Relaxed structures from a DFT study of one Ca atom on free-standing monolayer h-BN with a four-atom hole (one N and its three neighbours) whose 6 rim atoms are replaced by O

They can include metastable forms and reference structures, such as a clean host or a free molecule. Learned potentials proposed many of the starting structures, and made any amorphous part.

A slab (B33CaN29O6), relaxed in r2SCAN+rVV10:
69
Lattice="14.9964 0 0 -7.4982 12.9873 0 0 0 14" pbc="T T F"
Ca -0.001 0 6.999
N 7.497 0.004 6.999
B 3.716 0.676 6.999
B 6.241 0.722 6.999
B 8.753 0.722 6.999
B 11.278 0.676 6.999
N 3.679 2.125 6.999
N 11.315 2.125 6.999
O -1.186 2.245 7
O 1.184 2.245 7
N 6.231 2.162 6.999
N 8.763 2.162 6.999
B 2.443 2.881 7
B 4.962 2.865 7
B 7.497 2.884 6.999
B 10.032 2.865 6.999
B 12.551 2.881 7
B -0.001 2.962 7.001
N -2.489 4.322 7
N 2.487 4.322 7.001
N 4.987 4.316 7
N 7.497 4.329 7
N 10.007 4.316 7
N -0.001 4.372 7.002
B 3.745 5.045 7.001
B 11.249 5.045 7
B -1.257 5.072 7.001
B 1.254 5.072 7.002
B 6.245 5.052 7
B 8.749 5.052 7
N -1.254 6.503 7.001
N 1.251 6.503 7.002
N 3.751 6.492 7.001
N 6.253 6.509 7
N 8.741 6.509 7
N 11.243 6.492 7
B -2.503 7.214 7
B -0.001 7.219 7.001
B 2.501 7.213 7.001
B 5.001 7.22 7.001
B 9.993 7.22 7
B 7.497 7.256 7
N -5.001 8.671 7
N -2.494 8.651 7
N -0.001 8.658 7.001
N 2.492 8.651 7.001
N 4.998 8.671 7.001
N 7.497 8.737 7
B -3.735 9.364 6.999
B -1.247 9.377 7
B 1.245 9.377 7.001
B 3.733 9.364 7.001
B 6.224 9.43 7
B 8.77 9.43 6.999
O -6.147 10.838 6.998
N -3.713 10.801 6.999
N -1.242 10.821 7
N 1.239 10.821 7
N 3.71 10.801 7
O 6.145 10.838 7
B -4.934 11.506 6.998
B -2.479 11.539 6.999
B -0.001 11.547 7
B 2.477 11.539 7
B 4.931 11.506 7
O -4.963 12.891 6.998
O 4.96 12.891 7
N -2.512 12.981 6.999
N 2.51 12.981 7

A slab (B33N29O6), relaxed in r2SCAN+rVV10:
68
Lattice="14.9964 0 0 -7.4982 12.9873 0 0 0 14" pbc="T T F"
B 3.698 0.63 0.035
B 11.27 0.63 0.034
B 6.229 0.681 0.036
B 8.739 0.681 0.036
N 3.67 2.088 0.035
N 6.219 2.123 0.036
N 8.749 2.123 0.036
N 11.298 2.088 0.034
O -1.215 2.218 0.032
O 1.187 2.218 0.032
B 2.421 2.842 0.034
B 4.946 2.825 0.036
B 7.484 2.844 0.036
B 10.022 2.825 0.036
B 12.547 2.842 0.034
B -0.014 2.886 0.032
N -0.014 4.322 0.033
N 2.477 4.29 0.035
N 4.975 4.279 0.036
N 7.484 4.29 0.036
N 9.993 4.279 0.036
N 12.491 4.29 0.035
B -1.266 5.027 0.035
B 1.237 5.027 0.035
B 3.731 5.008 0.036
B 6.232 5.013 0.036
B 8.736 5.013 0.036
B 11.237 5.008 0.036
N -1.265 6.463 0.037
N 1.237 6.463 0.037
N 3.737 6.454 0.037
N 6.24 6.469 0.036
N 8.728 6.469 0.036
N 11.232 6.454 0.037
B -2.515 7.176 0.037
B -0.014 7.18 0.037
B 2.486 7.176 0.037
B 4.986 7.182 0.037
B 7.484 7.221 0.036
B 9.982 7.182 0.037
N -2.507 8.614 0.038
N -0.014 8.619 0.038
N 2.479 8.614 0.037
N 4.981 8.627 0.037
N 9.987 8.627 0.037
N 7.484 8.694 0.036
B -3.751 9.332 0.038
B -1.261 9.339 0.038
B 1.232 9.339 0.038
B 3.723 9.332 0.037
B 6.207 9.399 0.036
B 8.761 9.399 0.037
O -6.158 10.78 0.037
N -3.736 10.768 0.038
N -1.256 10.781 0.038
N 1.228 10.781 0.037
N 3.708 10.768 0.036
O 6.13 10.78 0.036
B -4.979 11.486 0.037
B -2.5 11.499 0.037
B -0.014 11.507 0.037
B 2.471 11.499 0.036
B 4.951 11.486 0.036
O -4.957 12.86 0.036
N -2.518 12.942 0.036
N 2.49 12.942 0.036
O 4.929 12.86 0.034
N -0.014 12.95 0.037
